Relaxed structures from a DFT study of these cases:
- RuO4 adsorbed on a full inhibitor layer of butylphosphonic acid (bound by BuPO3H2 → PC4H10O3* + ½ H2; 5.6 per nm²) on bare TiN(100)
- the reaction [C4H9O3P]H* + RuO4 → [C4H9O3P]ORuO2(OH)* at a full inhibitor layer of butylphosphonic acid (bound by BuPO3H2 → PC4H10O3* + ½ H2; 5.6 per nm²) on bare TiN(100)
- RuO4 adsorbed on a full inhibitor layer of butylphosphonic acid (bound by BuPO3H2 → PC4H10O3* + ½ H2; 5.6 per nm²), less one molecule per cell, on bare TiN(100)
- the reaction RuO4 → RuO3* + O* at a full inhibitor layer of butylphosphonic acid (bound by BuPO3H2 → PC4H10O3* + ½ H2; 5.6 per nm²), less one molecule per cell, on bare TiN(100)

They can include metastable forms and reference structures, such as a clean host or a free molecule. Learned potentials proposed many of the starting structures, and made any amorphous part.

A slab (C36H90N80O31P9RuTi80), relaxed in r2SCAN+rVV10 with the first 80 atoms held:
327
Lattice="13.3585 0 0 0 13.3585 0 0 0 27.5" pbc="T T F"
N 0 0 6
N 6.679 0 6
Ti 4.676 0.668 6
Ti 11.355 0.668 6
N 2.672 1.336 6
N 9.351 1.336 6
Ti 0.668 2.004 6
Ti 7.347 2.004 6
N 5.343 2.672 6
N 12.023 2.672 6
Ti 3.34 3.34 6
Ti 10.019 3.34 6
N 1.336 4.008 6
N 8.015 4.008 6
Ti 6.011 4.676 6
Ti 12.691 4.676 6
N 4.008 5.343 6
N 10.687 5.343 6
Ti 2.004 6.011 6
Ti 8.683 6.011 6
N 0 6.679 6
N 6.679 6.679 6
Ti 4.676 7.347 6
Ti 11.355 7.347 6
N 2.672 8.015 6
N 9.351 8.015 6
Ti 0.668 8.683 6
Ti 7.347 8.683 6
N 5.343 9.351 6
N 12.023 9.351 6
Ti 3.34 10.019 6
Ti 10.019 10.019 6
N 1.336 10.687 6
N 8.015 10.687 6
Ti 6.011 11.355 6
Ti 12.691 11.355 6
N 4.008 12.023 6
N 10.687 12.023 6
Ti 2.004 12.691 6
Ti 8.683 12.691 6
Ti 0 0 8.112
Ti 6.679 0 8.112
N 4.676 0.668 8.112
N 11.355 0.668 8.112
Ti 2.672 1.336 8.112
Ti 9.351 1.336 8.112
N 0.668 2.004 8.112
N 7.347 2.004 8.112
Ti 5.343 2.672 8.112
Ti 12.023 2.672 8.112
N 3.34 3.34 8.112
N 10.019 3.34 8.112
Ti 1.336 4.008 8.112
Ti 8.015 4.008 8.112
N 6.011 4.676 8.112
N 12.691 4.676 8.112
Ti 4.008 5.343 8.112
Ti 10.687 5.343 8.112
N 2.004 6.011 8.112
N 8.683 6.011 8.112
Ti 0 6.679 8.112
Ti 6.679 6.679 8.112
N 4.676 7.347 8.112
N 11.355 7.347 8.112
Ti 2.672 8.015 8.112
Ti 9.351 8.015 8.112
N 0.668 8.683 8.112
N 7.347 8.683 8.112
Ti 5.343 9.351 8.112
Ti 12.023 9.351 8.112
N 3.34 10.019 8.112
N 10.019 10.019 8.112
Ti 1.336 10.687 8.112
Ti 8.015 10.687 8.112
N 6.011 11.355 8.112
N 12.691 11.355 8.112
Ti 4.008 12.023 8.112
Ti 10.687 12.023 8.112
N 2.004 12.691 8.112
N 8.683 12.691 8.112
Ti 4.671 0.648 10.219
Ti 11.357 0.671 10.218
Ti 0.671 2.004 10.226
Ti 7.341 2.008 10.226
Ti 3.346 3.329 10.231
Ti 10.018 3.346 10.232
Ti 12.708 4.669 10.217
Ti 2.005 6.023 10.234
N 6.683 6.682 10.179
Ti 11.349 7.347 10.22
Ti 0.655 8.682 10.211
Ti 3.338 10.011 10.236
Ti 10.009 10.019 10.211
N 8.02 10.7 10.246
Ti 6.023 11.339 10.224
Ti 12.69 11.362 10.216
Ti 2.008 12.683 10.222
Ti 8.687 12.712 10.215
N 0.004 0.001 10.255
N 2.673 1.33 10.256
N 9.352 1.347 10.257
N 5.34 2.663 10.251
N 12.025 2.673 10.255
N 1.347 4.009 10.254
N 8.01 4.018 10.252
Ti 6.019 4.723 10.266
N 4.008 5.344 10.272
N 10.679 5.346 10.255
Ti 8.629 6.036 10.306
N -0.001 6.677 10.26
Ti 4.725 7.334 10.275
N 2.667 8.017 10.254
N 9.35 8.015 10.251
Ti 7.343 8.642 10.268
N 5.348 9.342 10.274
N 12.018 9.356 10.254
N 1.336 10.684 10.255
N 4.014 12.009 10.261
N 10.686 12.026 10.256
N 6.679 13.356 10.256
N 5.947 4.569 12.248
N 4.56 7.363 12.239
N 7.382 8.826 12.243
N 4.668 0.659 12.299
N 11.363 0.656 12.281
N 0.669 2.014 12.3
N 7.356 1.998 12.305
N 3.354 3.313 12.288
N 10.015 3.356 12.294
Ti 7.948 4.021 12.311
N 12.711 4.654 12.295
Ti 10.738 5.305 12.324
N 1.996 6.031 12.311
N 11.358 7.368 12.255
N 0.661 8.668 12.271
N 3.33 10.024 12.296
N 10.027 10.019 12.261
N 6.023 11.319 12.276
N 12.682 11.379 12.28
N 2.014 12.662 12.282
N 8.684 12.733 12.272
Ti 6.691 0.018 12.376
Ti 13.355 0.003 12.363
Ti 2.671 1.318 12.379
Ti 9.352 1.356 12.372
Ti 5.325 2.638 12.363
Ti 12.04 2.659 12.382
Ti 1.344 4.019 12.352
Ti 4.093 5.371 12.362
N 8.753 5.974 12.393
Ti 13.351 6.679 12.4
Ti 2.644 8.023 12.37
Ti 9.343 8.062 12.442
Ti 5.421 9.248 12.409
Ti 12.025 9.351 12.383
Ti 1.336 10.702 12.383
Ti 8.002 10.72 12.418
Ti 4.024 11.996 12.364
Ti 10.697 12.033 12.388
O 9.326 7.893 14.265
O 12.242 9.466 14.344
O 1.158 10.581 14.342
O 10.501 11.883 14.348
O 0.183 0.078 14.428
O 2.483 1.182 14.352
O 9.545 1.406 14.449
O 11.841 2.52 14.351
O 5.619 2.736 14.434
O 1.518 4.114 14.433
O 7.745 4.143 14.382
O 3.836 5.189 14.421
O 10.785 5.446 14.416
O 13.073 6.561 14.364
O 5.185 9.202 14.359
O 8.187 10.833 14.359
O 4.243 12.109 14.442
O 6.529 13.221 14.359
Ti 8.384 6.275 14.509
O 2.878 8.106 14.454
O 6.828 6.96 14.985
P 1.29 0.798 15.215
P 10.661 2.127 15.23
P 11.871 6.22 15.235
H 10.443 7.804 15.215
P 3.985 8.853 15.223
P 13.321 10.139 15.187
P 9.309 11.438 15.202
P 5.353 12.827 15.239
H 4.936 1.559 15.305
H 0.854 2.893 15.278
P 6.616 3.554 15.262
H 10.234 4.229 15.325
P 2.591 4.834 15.254
H 5.152 5.09 15.31
H 2.246 6.951 15.283
H 3.603 10.959 15.266
H 12.832 12.204 15.319
H 8.915 0.156 15.377
O 11.195 7.474 15.841
O 4.787 0.775 15.903
O 0.736 2.107 15.881
O 10.1 3.426 15.894
O 5.838 4.725 15.947
O 2.05 6.16 15.878
O 3.426 10.164 15.861
O 12.739 11.409 15.908
H 10.561 9.691 16.006
O 8.818 12.722 15.971
H 0.611 8.103 16.173
H 7.475 1.636 16.314
O 8.707 5.879 16.29
H 4.728 6.906 16.335
H 6.038 10.84 16.336
H 1.941 12.16 16.283
H 11.284 0.143 16.394
H 3.191 2.833 16.354
H 12.569 4.263 16.364
C 9.722 10.229 16.447
H 8.882 9.526 16.456
C 0.509 9.122 16.552
C 1.81 13.19 16.625
C 11.191 1.196 16.667
C 7.255 2.65 16.66
C 3.05 3.865 16.69
C 12.418 5.302 16.669
C 4.524 7.927 16.659
C 5.86 11.868 16.667
H 1.512 9.491 16.775
H 2.803 0.218 16.864
H 12.198 1.575 16.853
H 8.205 3.126 16.906
H 0.049 5.707 16.897
Ru 7.383 7.068 16.86
H 5.487 8.413 16.89
H 6.838 12.28 16.927
H 4.033 4.232 16.984
H 5.33 2.294 17.61
H 10.494 5.068 17.633
H 12.016 8.762 17.578
H 3.948 11.523 17.629
H 13.272 12.887 17.634
H 1.131 3.566 17.67
H 2.654 7.576 17.674
H 9.367 0.901 17.797
C 13.002 9.165 17.806
C 10.34 1.376 17.928
C 6.33 2.634 17.883
C 2.131 3.927 17.911
C 11.498 5.412 17.886
C 3.655 7.937 17.913
C 10.061 10.656 17.871
H 10.885 11.376 17.868
C 4.925 11.934 17.883
C 0.917 13.246 17.866
H 10.156 2.442 18.094
O 7.46 8.171 18.107
H 12.862 10.203 18.117
H 0.817 0.925 18.2
H 2.029 4.968 18.238
H 11.393 6.466 18.159
H 4.768 12.982 18.157
H 6.229 3.655 18.267
H 3.55 8.964 18.278
H 10.445 9.761 18.368
H 8.008 10.578 18.425
H 8.675 12.203 18.477
H 7.034 0.722 18.566
H 4.402 6.045 18.598
H 0.418 7.342 18.649
H 1.672 11.383 18.615
H 2.883 2.068 18.676
C 8.891 11.155 18.703
H 12.166 3.578 18.786
H 5.771 10.164 18.777
C 6.88 1.727 18.977
C 2.712 3.088 19.044
C 4.255 7.054 19.004
C 0.244 8.379 18.963
C 1.503 12.401 18.989
H 11.227 13.093 18.997
C 12.028 4.627 19.076
C 5.489 11.178 19.083
C 11.028 0.797 19.159
H 1.228 8.789 19.214
H 2.492 12.792 19.249
H 12.01 1.271 19.275
H 7.868 2.087 19.277
H 3.701 3.48 19.309
H 5.254 7.423 19.259
H 13.022 4.997 19.352
H 6.415 11.662 19.403
H 4.987 1.256 19.929
H 0.842 2.631 20.046
H 10.093 4.358 20.01
H 2.398 6.584 20.03
H 11.72 7.997 19.97
H 3.596 10.613 19.994
H 13.01 11.912 20.009
C 5.973 1.647 20.196
C 12.709 8.403 20.195
C 9.153 10.97 20.192
C 0.628 12.349 20.232
C 1.827 3.046 20.28
C 11.093 4.715 20.274
C 3.39 6.985 20.255
C 4.532 11.108 20.264
H 9.257 0.47 20.367
C 10.221 0.978 20.436
H 9.24 9.907 20.43
H 10.085 11.455 20.497
H 10.029 2.035 20.633
H 5.826 2.633 20.644
H 10.989 5.749 20.611
H 12.567 9.426 20.554
H 4.279 12.107 20.632
H 0.456 13.35 20.636
H 1.671 4.048 20.688
H 3.25 7.978 20.691
H 8.35 11.384 20.806
H 6.394 0.993 20.962
H 3.844 6.348 21.016
H 13.134 7.818 21.014
H 1.092 11.747 21.017
H 2.271 2.432 21.066
H 11.454 4.121 21.116
H 4.976 10.553 21.092
H 10.749 0.568 21.299

A slab (C36H90N80O27P9Ti80), relaxed in r2SCAN+rVV10 with the first 80 atoms held:
322
Lattice="13.3585 0 0 0 13.3585 0 0 0 30" pbc="T T F"
N 0 0 6
N 6.679 0 6
Ti 4.676 0.668 6
Ti 11.355 0.668 6
N 2.672 1.336 6
N 9.351 1.336 6
Ti 0.668 2.004 6
Ti 7.347 2.004 6
N 5.343 2.672 6
N 12.023 2.672 6
Ti 3.34 3.34 6
Ti 10.019 3.34 6
N 1.336 4.008 6
N 8.015 4.008 6
Ti 6.011 4.676 6
Ti 12.691 4.676 6
N 4.008 5.343 6
N 10.687 5.343 6
Ti 2.004 6.011 6
Ti 8.683 6.011 6
N 0 6.679 6
N 6.679 6.679 6
Ti 4.676 7.347 6
Ti 11.355 7.347 6
N 2.672 8.015 6
N 9.351 8.015 6
Ti 0.668 8.683 6
Ti 7.347 8.683 6
N 5.343 9.351 6
N 12.023 9.351 6
Ti 3.34 10.019 6
Ti 10.019 10.019 6
N 1.336 10.687 6
N 8.015 10.687 6
Ti 6.011 11.355 6
Ti 12.691 11.355 6
N 4.008 12.023 6
N 10.687 12.023 6
Ti 2.004 12.691 6
Ti 8.683 12.691 6
Ti 0 0 8.112
Ti 6.679 0 8.112
N 4.676 0.668 8.112
N 11.355 0.668 8.112
Ti 2.672 1.336 8.112
Ti 9.351 1.336 8.112
N 0.668 2.004 8.112
N 7.347 2.004 8.112
Ti 5.343 2.672 8.112
Ti 12.023 2.672 8.112
N 3.34 3.34 8.112
N 10.019 3.34 8.112
Ti 1.336 4.008 8.112
Ti 8.015 4.008 8.112
N 6.011 4.676 8.112
N 12.691 4.676 8.112
Ti 4.008 5.343 8.112
Ti 10.687 5.343 8.112
N 2.004 6.011 8.112
N 8.683 6.011 8.112
Ti 0 6.679 8.112
Ti 6.679 6.679 8.112
N 4.676 7.347 8.112
N 11.355 7.347 8.112
Ti 2.672 8.015 8.112
Ti 9.351 8.015 8.112
N 0.668 8.683 8.112
N 7.347 8.683 8.112
Ti 5.343 9.351 8.112
Ti 12.023 9.351 8.112
N 3.34 10.019 8.112
N 10.019 10.019 8.112
Ti 1.336 10.687 8.112
Ti 8.015 10.687 8.112
N 6.011 11.355 8.112
N 12.691 11.355 8.112
Ti 4.008 12.023 8.112
Ti 10.687 12.023 8.112
N 2.004 12.691 8.112
N 8.683 12.691 8.112
Ti 4.676 0.673 10.236
Ti 11.353 0.66 10.228
Ti 0.666 2.006 10.232
Ti 7.353 2.005 10.227
Ti 3.336 3.333 10.226
Ti 10.018 3.338 10.224
Ti 5.999 4.658 10.223
Ti 12.685 4.671 10.225
N 4.001 5.342 10.25
N 10.689 5.344 10.244
Ti 1.995 6.014 10.237
Ti 8.691 5.985 10.212
N 6.678 6.68 10.231
Ti 11.377 7.347 10.219
Ti 4.658 7.35 10.215
N 9.352 8.015 10.234
Ti 0.679 8.683 10.226
Ti 7.334 8.71 10.215
N 12.028 9.354 10.249
Ti 3.35 10.024 10.237
Ti 10.027 10.04 10.216
Ti 6.014 11.354 10.224
Ti 12.693 11.361 10.229
Ti 2.007 12.688 10.227
Ti 8.679 12.688 10.231
N 0.002 0.002 10.26
N 6.679 0.002 10.261
N 2.67 1.334 10.261
N 9.351 1.333 10.263
N 5.343 2.668 10.257
N 12.02 2.669 10.26
N 1.334 4.009 10.258
N 8.012 4.003 10.25
N 0.003 6.678 10.259
N 2.672 8.018 10.261
N 5.341 9.351 10.252
N 1.34 10.687 10.258
N 8.018 10.691 10.259
N 4.012 12.026 10.264
N 10.687 12.027 10.261
Ti 6.682 6.677 12.208
Ti 9.345 8.014 12.21
N 11.358 0.649 12.291
N 4.669 0.686 12.317
N 0.654 2.021 12.308
N 7.352 1.991 12.293
N 3.341 3.328 12.295
N 10.006 3.354 12.296
N 6.001 4.7 12.306
N 12.69 4.661 12.286
Ti 3.996 5.342 12.34
Ti 10.665 5.348 12.34
N 1.995 6.03 12.325
N 8.674 6.027 12.332
N 4.692 7.325 12.286
N 11.334 7.367 12.297
N 0.679 8.668 12.29
N 7.361 8.668 12.337
Ti 12.032 9.358 12.337
N 3.347 10.033 12.325
N 10.027 9.993 12.287
N 6.023 11.336 12.285
N 12.685 11.371 12.305
N 2.013 12.675 12.289
N 8.678 12.707 12.302
Ti 6.688 0.003 12.386
Ti 13.351 0.001 12.368
Ti 2.676 1.337 12.385
Ti 9.347 1.339 12.376
Ti 5.347 2.681 12.362
Ti 12.022 2.674 12.387
Ti 1.327 4.014 12.357
Ti 8.018 4.02 12.372
Ti 13.356 6.681 12.383
Ti 2.684 8.021 12.368
Ti 5.369 9.341 12.374
Ti 1.352 10.69 12.373
Ti 8.01 10.675 12.4
Ti 4.016 12.022 12.373
Ti 10.685 12.015 12.4
O 2.47 1.212 14.363
O 11.823 2.539 14.361
O 7.857 3.928 14.352
O 3.806 5.207 14.413
O 10.806 5.402 14.39
O 13.078 6.589 14.371
O 5.276 9.165 14.369
O 12.261 9.46 14.414
O 1.183 10.585 14.36
O 8.196 10.777 14.384
O 10.499 11.865 14.386
O 6.525 13.239 14.371
O 0.177 0.089 14.452
O 9.54 1.41 14.459
O 5.553 2.817 14.452
O 1.492 4.133 14.452
O 2.955 8.097 14.478
O 4.236 12.124 14.471
H 11.525 8.371 15.1
P 1.282 0.825 15.228
P 10.635 2.165 15.235
P 6.636 3.625 15.196
H 5.145 5.145 15.161
P 11.82 6.26 15.157
P 4.078 8.827 15.238
P 0.007 10.167 15.22
P 9.286 11.449 15.216
P 5.339 12.87 15.248
H 4.945 1.62 15.292
H 0.826 2.917 15.296
H 10.157 4.251 15.259
P 2.567 4.865 15.254
H 2.276 6.984 15.291
H 3.658 10.932 15.296
H 12.867 12.232 15.343
H 8.903 0.181 15.363
O 11.083 7.584 15.567
O 6.001 4.985 15.672
O 4.779 0.83 15.889
O 0.722 2.13 15.9
O 10.069 3.473 15.883
O 2.03 6.195 15.876
O 3.516 10.132 15.895
O 12.77 11.431 15.933
O 8.781 12.744 15.956
H 10.444 9.658 16.1
H 0.687 8.13 16.18
H 4.852 6.862 16.313
H 1.963 12.201 16.31
H 11.263 0.202 16.425
H 7.387 1.748 16.357
H 3.19 2.882 16.383
H 6.042 10.909 16.373
H 12.456 4.409 16.469
C 9.665 10.285 16.526
C 4.67 7.884 16.645
C 0.558 9.14 16.576
H 8.783 9.64 16.607
C 1.811 13.231 16.646
C 11.161 1.257 16.689
C 7.158 2.77 16.679
C 3.054 3.921 16.695
C 12.269 5.464 16.695
C 5.853 11.938 16.695
H 1.554 9.522 16.815
H 2.796 0.276 16.89
H 12.165 1.643 16.879
H 8.114 3.226 16.946
H 5.659 8.31 16.851
H 4.042 4.304 16.969
H 13.23 5.902 16.978
H 6.823 12.367 16.953
H 10.275 5.237 17.511
H 5.242 2.361 17.61
H 1.115 3.688 17.639
H 12.067 8.699 17.591
H 3.94 11.579 17.649
H 13.261 12.928 17.635
H 2.816 7.526 17.693
H 9.337 0.942 17.814
C 11.252 5.615 17.826
C 13.04 9.14 17.823
H 10.868 11.531 17.828
C 10.296 1.449 17.938
C 6.219 2.76 17.884
C 2.121 4.022 17.904
C 3.819 7.898 17.912
C 10.088 10.769 17.911
C 4.913 11.998 17.904
C 0.905 13.282 17.878
H 10.077 2.512 18.067
H 11.116 6.677 18.053
H 12.853 10.171 18.137
H 0.804 0.96 18.214
H 6.064 3.787 18.236
H 2.038 5.069 18.214
H 4.748 13.045 18.18
H 3.706 8.928 18.268
H 10.554 9.917 18.413
H 8.653 12.263 18.534
H 6.998 0.904 18.626
H 4.57 6.017 18.626
H 8.073 10.614 18.597
H 1.651 11.416 18.63
H 2.795 2.154 18.723
H 0.527 7.347 18.665
H 11.872 3.823 18.836
H 5.752 10.23 18.795
C 8.945 11.243 18.797
C 6.801 1.913 19.011
C 4.439 7.037 19.008
C 0.316 8.377 18.978
C 1.474 12.432 19.006
C 2.636 3.184 19.068
C 11.693 4.876 19.083
C 5.479 11.247 19.106
H 11.22 13.232 19.076
C 10.992 0.937 19.192
H 5.447 7.405 19.232
H 1.288 8.824 19.216
H 11.962 1.438 19.292
H 7.775 2.32 19.299
H 2.458 12.824 19.285
H 3.62 3.555 19.372
H 12.657 5.275 19.42
H 6.408 11.728 19.423
H 9.709 4.551 19.891
H 4.934 1.378 19.978
H 0.708 2.791 19.981
H 11.819 7.925 20.004
H 3.591 10.675 20.018
H 12.968 11.928 19.991
H 2.603 6.611 20.079
C 5.899 1.823 20.233
C 10.667 4.978 20.202
C 12.793 8.373 20.219
C 0.578 12.373 20.234
C 1.689 3.187 20.259
C 3.601 7.009 20.278
C 9.294 11.146 20.277
C 4.524 11.174 20.289
H 9.21 0.643 20.393
C 10.173 1.155 20.455
H 10.485 6.02 20.475
H 10.201 11.707 20.511
H 0.388 0.015 20.633
H 9.974 2.218 20.612
H 1.537 4.201 20.637
H 12.615 9.391 20.574
H 9.472 10.105 20.56
H 5.703 2.813 20.653
H 3.478 8.014 20.69
H 4.269 12.173 20.652
H 8.494 11.533 20.911
H 6.352 1.213 21.017
H 4.061 6.387 21.049
H 13.246 7.807 21.036
H 1.03 11.775 21.028
H 2.076 2.58 21.08
H 10.994 4.451 21.1
H 4.97 10.623 21.12
H 10.692 0.779 21.339

A slab (C36H90N80O31P9RuTi80, net moment 0.8 μB), relaxed in r2SCAN+rVV10 with the first 80 atoms held:
327
Lattice="13.3585 0 0 0 13.3585 0 0 0 27.5" pbc="T T F"
N 0 0 6
N 6.679 0 6
Ti 4.676 0.668 6
Ti 11.355 0.668 6
N 2.672 1.336 6
N 9.351 1.336 6
Ti 0.668 2.004 6
Ti 7.347 2.004 6
N 5.343 2.672 6
N 12.023 2.672 6
Ti 3.34 3.34 6
Ti 10.019 3.34 6
N 1.336 4.008 6
N 8.015 4.008 6
Ti 6.011 4.676 6
Ti 12.691 4.676 6
N 4.008 5.343 6
N 10.687 5.343 6
Ti 2.004 6.011 6
Ti 8.683 6.011 6
N 0 6.679 6
N 6.679 6.679 6
Ti 4.676 7.347 6
Ti 11.355 7.347 6
N 2.672 8.015 6
N 9.351 8.015 6
Ti 0.668 8.683 6
Ti 7.347 8.683 6
N 5.343 9.351 6
N 12.023 9.351 6
Ti 3.34 10.019 6
Ti 10.019 10.019 6
N 1.336 10.687 6
N 8.015 10.687 6
Ti 6.011 11.355 6
Ti 12.691 11.355 6
N 4.008 12.023 6
N 10.687 12.023 6
Ti 2.004 12.691 6
Ti 8.683 12.691 6
Ti 0 0 8.112
Ti 6.679 0 8.112
N 4.676 0.668 8.112
N 11.355 0.668 8.112
Ti 2.672 1.336 8.112
Ti 9.351 1.336 8.112
N 0.668 2.004 8.112
N 7.347 2.004 8.112
Ti 5.343 2.672 8.112
Ti 12.023 2.672 8.112
N 3.34 3.34 8.112
N 10.019 3.34 8.112
Ti 1.336 4.008 8.112
Ti 8.015 4.008 8.112
N 6.011 4.676 8.112
N 12.691 4.676 8.112
Ti 4.008 5.343 8.112
Ti 10.687 5.343 8.112
N 2.004 6.011 8.112
N 8.683 6.011 8.112
Ti 0 6.679 8.112
Ti 6.679 6.679 8.112
N 4.676 7.347 8.112
N 11.355 7.347 8.112
Ti 2.672 8.015 8.112
Ti 9.351 8.015 8.112
N 0.668 8.683 8.112
N 7.347 8.683 8.112
Ti 5.343 9.351 8.112
Ti 12.023 9.351 8.112
N 3.34 10.019 8.112
N 10.019 10.019 8.112
Ti 1.336 10.687 8.112
Ti 8.015 10.687 8.112
N 6.011 11.355 8.112
N 12.691 11.355 8.112
Ti 4.008 12.023 8.112
Ti 10.687 12.023 8.112
N 2.004 12.691 8.112
N 8.683 12.691 8.112
Ti 4.671 0.648 10.219
Ti 11.357 0.671 10.218
Ti 0.671 2.005 10.226
Ti 7.341 2.007 10.224
Ti 3.346 3.329 10.231
Ti 10.019 3.346 10.232
Ti 12.709 4.67 10.217
Ti 2.005 6.024 10.234
N 6.683 6.682 10.178
Ti 11.347 7.347 10.221
Ti 0.654 8.682 10.211
Ti 3.338 10.011 10.236
Ti 10.008 10.018 10.212
N 8.02 10.7 10.246
Ti 6.023 11.339 10.224
Ti 12.689 11.362 10.216
Ti 2.008 12.682 10.221
Ti 8.688 12.712 10.215
N 0.004 0.001 10.255
N 2.673 1.33 10.256
N 9.352 1.347 10.257
N 5.34 2.662 10.251
N 12.025 2.673 10.255
N 1.347 4.009 10.255
N 8.01 4.018 10.254
Ti 6.019 4.723 10.266
N 4.008 5.344 10.273
N 10.679 5.346 10.256
Ti 8.629 6.038 10.304
N 13.357 6.677 10.261
Ti 4.724 7.335 10.275
N 2.667 8.017 10.254
N 9.349 8.014 10.25
Ti 7.344 8.643 10.269
N 5.348 9.342 10.274
N 12.018 9.355 10.254
N 1.335 10.684 10.255
N 4.014 12.009 10.261
N 10.686 12.026 10.257
N 6.679 13.356 10.256
N 5.946 4.568 12.246
N 4.559 7.364 12.238
N 7.38 8.828 12.242
N 4.668 0.659 12.298
N 11.363 0.655 12.281
N 0.67 2.014 12.3
N 7.356 1.999 12.303
N 3.354 3.313 12.288
N 10.015 3.356 12.294
Ti 7.95 4.023 12.312
N 12.712 4.654 12.292
Ti 10.732 5.308 12.33
N 1.995 6.032 12.31
N 11.356 7.369 12.256
N 0.661 8.667 12.27
N 3.329 10.024 12.294
N 10.026 10.016 12.26
N 6.023 11.319 12.275
N 12.682 11.38 12.279
N 2.014 12.662 12.281
N 8.685 12.733 12.272
Ti 6.691 0.017 12.377
Ti 13.356 0.003 12.363
Ti 2.671 1.318 12.38
Ti 9.352 1.356 12.372
Ti 5.326 2.637 12.366
Ti 12.042 2.66 12.383
Ti 1.346 4.018 12.354
Ti 4.095 5.371 12.367
N 8.757 5.969 12.382
Ti 13.351 6.678 12.403
Ti 2.643 8.023 12.372
Ti 5.422 9.247 12.414
Ti 12.023 9.35 12.384
Ti 1.335 10.702 12.384
Ti 8.002 10.721 12.421
Ti 4.024 11.996 12.365
Ti 10.698 12.035 12.392
Ti 9.34 8.058 12.462
O 11.844 2.521 14.348
O 9.314 7.896 14.267
O 12.241 9.467 14.343
O 1.156 10.579 14.34
O 10.502 11.883 14.348
O 0.184 0.078 14.426
O 2.485 1.182 14.35
O 9.549 1.408 14.444
O 5.619 2.729 14.43
O 1.518 4.114 14.431
O 7.74 4.139 14.376
O 3.834 5.189 14.417
O 10.796 5.44 14.413
O 13.075 6.565 14.364
O 5.18 9.21 14.358
O 8.19 10.834 14.358
O 4.244 12.109 14.44
O 6.529 13.219 14.357
Ti 8.355 6.271 14.549
O 2.877 8.108 14.451
O 6.777 6.929 14.948
P 1.292 0.797 15.215
P 10.664 2.129 15.229
P 11.872 6.22 15.235
H 10.434 7.8 15.219
P 3.982 8.855 15.223
P 13.319 10.138 15.187
P 9.31 11.44 15.206
P 5.354 12.823 15.239
H 4.935 1.555 15.304
H 0.855 2.893 15.277
P 6.616 3.547 15.261
H 10.227 4.232 15.33
P 2.592 4.834 15.253
H 5.169 5.098 15.312
H 2.246 6.951 15.282
H 3.597 10.96 15.266
H 12.832 12.204 15.318
H 8.916 0.16 15.368
O 11.192 7.473 15.837
O 4.789 0.772 15.904
O 0.738 2.106 15.88
O 10.101 3.425 15.894
O 2.051 6.16 15.877
O 3.419 10.165 15.859
O 12.739 11.409 15.907
O 5.834 4.71 15.953
H 10.553 9.69 16.018
O 8.817 12.728 15.965
H 0.608 8.101 16.174
H 7.488 1.634 16.315
O 8.693 5.85 16.3
H 4.722 6.909 16.331
H 6.044 10.835 16.336
H 1.942 12.159 16.282
H 11.284 0.144 16.394
H 3.191 2.834 16.354
H 12.57 4.266 16.367
H 8.875 9.547 16.486
C 9.721 10.241 16.457
C 0.506 9.12 16.552
C 1.811 13.189 16.624
C 11.194 1.198 16.665
C 7.26 2.647 16.658
C 3.05 3.865 16.688
C 12.419 5.306 16.671
C 4.52 7.93 16.657
C 5.863 11.863 16.666
H 12.203 1.576 16.848
Ru 7.349 7.073 16.842
H 1.509 9.489 16.776
H 2.806 0.216 16.863
H 8.206 3.133 16.902
H 0.05 5.71 16.899
H 5.485 8.413 16.889
H 6.84 12.277 16.926
H 4.033 4.233 16.983
H 5.336 2.291 17.612
H 10.491 5.08 17.635
H 12.011 8.764 17.579
H 3.953 11.512 17.631
H 13.274 12.887 17.634
H 1.131 3.569 17.671
H 2.652 7.581 17.68
H 9.374 0.908 17.801
C 12.998 9.165 17.807
C 10.348 1.384 17.928
C 6.338 2.629 17.884
C 2.131 3.929 17.91
C 11.498 5.418 17.887
C 3.655 7.94 17.913
C 10.071 10.684 17.876
H 10.901 11.396 17.86
C 4.929 11.928 17.882
C 0.919 13.244 17.866
O 7.51 8.259 18.023
H 10.164 2.45 18.09
H 12.86 10.204 18.117
H 0.821 0.924 18.2
H 2.031 4.969 18.237
H 11.397 6.472 18.161
H 4.768 12.976 18.155
H 6.241 3.649 18.269
H 3.554 8.966 18.281
H 10.448 9.791 18.381
H 8.021 10.632 18.433
H 8.704 12.252 18.474
H 7.044 0.715 18.559
H 4.396 6.043 18.59
H 1.673 11.38 18.613
H 2.882 2.069 18.677
H 0.414 7.342 18.652
C 8.908 11.203 18.707
H 12.166 3.582 18.784
H 5.788 10.164 18.779
C 6.89 1.719 18.974
C 2.714 3.09 19.043
C 4.264 7.054 18.997
C 0.24 8.379 18.965
C 1.506 12.399 18.988
H 11.237 13.105 19.004
C 12.03 4.631 19.075
C 5.497 11.177 19.083
C 11.04 0.811 19.159
H 5.271 7.414 19.234
H 1.224 8.789 19.216
H 2.495 12.788 19.247
H 12.022 1.285 19.269
H 7.879 2.079 19.272
H 3.703 3.481 19.307
H 13.026 5 19.347
H 6.42 11.668 19.404
H 5.001 1.243 19.93
H 0.844 2.638 20.048
H 10.101 4.36 20.022
H 2.417 6.6 20.048
H 11.714 7.999 19.969
H 3.606 10.603 19.994
H 13.013 11.911 20.009
C 5.987 1.633 20.195
C 12.703 8.405 20.196
C 9.168 11.024 20.197
C 0.631 12.348 20.232
C 1.829 3.051 20.28
C 11.101 4.72 20.278
C 3.415 6.994 20.259
C 4.539 11.104 20.264
H 9.274 0.492 20.377
C 10.238 1 20.438
H 9.233 9.961 20.442
H 10.11 11.493 20.498
H 10.047 2.058 20.629
H 5.841 2.617 20.648
H 10.997 5.754 20.614
H 12.561 9.428 20.553
H 4.282 12.102 20.63
H 0.46 13.349 20.635
H 1.676 4.054 20.687
H 3.288 7.989 20.695
H 8.374 11.461 20.808
H 6.412 0.975 20.956
H 3.874 6.356 21.017
H 13.127 7.82 21.015
H 1.095 11.746 21.016
H 2.273 2.437 21.066
H 11.47 4.129 21.119
H 4.986 10.552 21.093
H 10.77 0.595 21.302
